Relaxed structures: R-3m Bi(0001) on P63/mmc Co(0001)

4 cells of Bi(0001) on 13 of Co(0001), with [11-20] along [7-5-20]; the film is strained by −1.7% and −1.7% in the plane and +2.6% along its normal. The learned potential PET-MAD placed the film on the substrate, for up to three pairs of terminations. DFT then relaxed up to 6 Å on each side of the interface, with the rest of the substrate held and the rest of the film rigid, and the same atoms of each slab alone.

The interface (Bi24Co78), relaxed in r2SCAN+rVV10:
102
Lattice="-2.4663 8.5434 0 -6.1656 -6.4075 0 0 0 35.84" pbc="T T F"
Co -6.166 -4.984 6.811
Co -4.933 -2.848 6.811
Co -6.166 -0.712 6.811
Co -3.699 -0.712 6.811
Co -1.233 -0.712 6.811
Co -7.399 1.424 6.811
Co -4.933 1.424 6.811
Co -2.466 1.424 6.811
Co -6.166 3.56 6.811
Co -3.699 3.56 6.811
Co -1.233 3.56 6.811
Co -4.933 5.696 6.811
Co -2.466 5.696 6.811
Co -6.166 -3.56 8.812
Co -3.699 -3.56 8.812
Co -7.399 -1.424 8.812
Co -4.933 -1.424 8.812
Co -2.466 -1.424 8.812
Co -6.166 0.712 8.812
Co -3.699 0.712 8.812
Co -1.233 0.712 8.812
Co -7.399 2.848 8.812
Co -4.933 2.848 8.812
Co -2.466 2.848 8.812
Co -3.699 4.984 8.812
Co -2.466 7.12 8.812
Co -6.166 -4.984 10.813
Co -4.933 -2.848 10.813
Co -6.166 -0.712 10.813
Co -3.699 -0.712 10.813
Co -1.233 -0.712 10.813
Co -7.399 1.424 10.813
Co -4.933 1.424 10.813
Co -2.466 1.424 10.813
Co -6.166 3.56 10.813
Co -3.699 3.56 10.813
Co -1.233 3.56 10.813
Co -4.933 5.696 10.813
Co -2.466 5.696 10.813
Co -6.169 -3.552 12.771
Co -3.703 -3.553 12.773
Co -7.402 -1.416 12.772
Co -4.937 -1.417 12.778
Co -2.47 -1.417 12.776
Co -6.168 0.719 12.774
Co -3.703 0.72 12.774
Co -1.238 0.719 12.773
Co -7.403 2.855 12.779
Co -4.936 2.855 12.773
Co -2.47 2.855 12.779
Co -3.703 4.991 12.776
Co -2.47 7.128 12.776
Co -6.168 -4.994 14.835
Co -4.925 -2.865 14.835
Co -6.163 -0.72 14.839
Co -3.692 -0.719 14.832
Co -1.226 -0.721 14.84
Co -7.392 1.409 14.832
Co -4.928 1.413 14.848
Co -2.464 1.413 14.839
Co -6.158 3.549 14.839
Co -3.698 3.549 14.832
Co -1.224 3.554 14.833
Co -4.931 5.686 14.842
Co -2.462 5.681 14.842
Co -4.919 -1.429 16.744
Co -7.408 2.834 16.743
Co -2.465 2.863 16.743
Co -6.165 -3.561 16.762
Co -3.692 -3.565 16.773
Co -7.4 -1.422 16.772
Co -2.474 -1.423 16.761
Co -6.168 0.713 16.776
Co -3.696 0.704 16.779
Co -1.236 0.706 16.772
Co -4.925 2.851 16.773
Co -3.7 4.975 16.767
Co -2.461 7.124 16.765
Bi -5.676 -1.034 19.22
Bi -2.449 1.973 19.213
Bi -6.668 3.288 19.217
Bi -3.678 6.389 19.178
Bi -3.713 -2.715 20.91
Bi -0.479 0.347 20.909
Bi -4.933 1.437 20.931
Bi -1.919 4.54 20.911
Bi -6.158 -3.589 23.236
Bi -7.4 0.662 23.244
Bi -3.065 -0.366 23.265
Bi -4.337 3.903 23.258
Bi -5.541 -1.061 24.933
Bi -2.458 2.143 24.933
Bi -6.774 3.211 24.933
Bi -3.691 6.415 24.933
Bi -3.694 -2.828 27.521
Bi -0.612 0.376 27.521
Bi -4.928 1.444 27.521
Bi -1.845 4.648 27.521
Bi -6.16 -3.542 29.161
Bi -3.077 -0.339 29.161
Bi -7.393 0.729 29.161
Bi -4.31 3.933 29.161

The strained slab of R-3m Bi(0001) alone (Bi24), relaxed in r2SCAN+rVV10:
24
Lattice="-2.4663 8.5434 0 -6.1656 -6.4075 0 0 0 24" pbc="T T F"
Bi -5.557 -1.118 6.95
Bi -2.475 2.086 6.949
Bi -6.79 3.154 6.949
Bi -3.707 6.358 6.95
Bi -3.706 -2.892 8.601
Bi -0.623 0.312 8.6
Bi -4.939 1.38 8.6
Bi -1.856 4.583 8.6
Bi -6.167 -3.579 11.168
Bi -3.084 -0.375 11.168
Bi -7.4 0.693 11.168
Bi -4.317 3.897 11.168
Bi -5.548 -1.081 12.81
Bi -2.466 2.123 12.81
Bi -6.781 3.191 12.81
Bi -3.699 6.395 12.81
Bi -3.702 -2.848 15.398
Bi -0.619 0.356 15.398
Bi -4.935 1.424 15.398
Bi -1.853 4.628 15.398
Bi -6.167 -3.563 17.037
Bi -3.084 -0.359 17.037
Bi -7.4 0.709 17.037
Bi -4.318 3.913 17.037
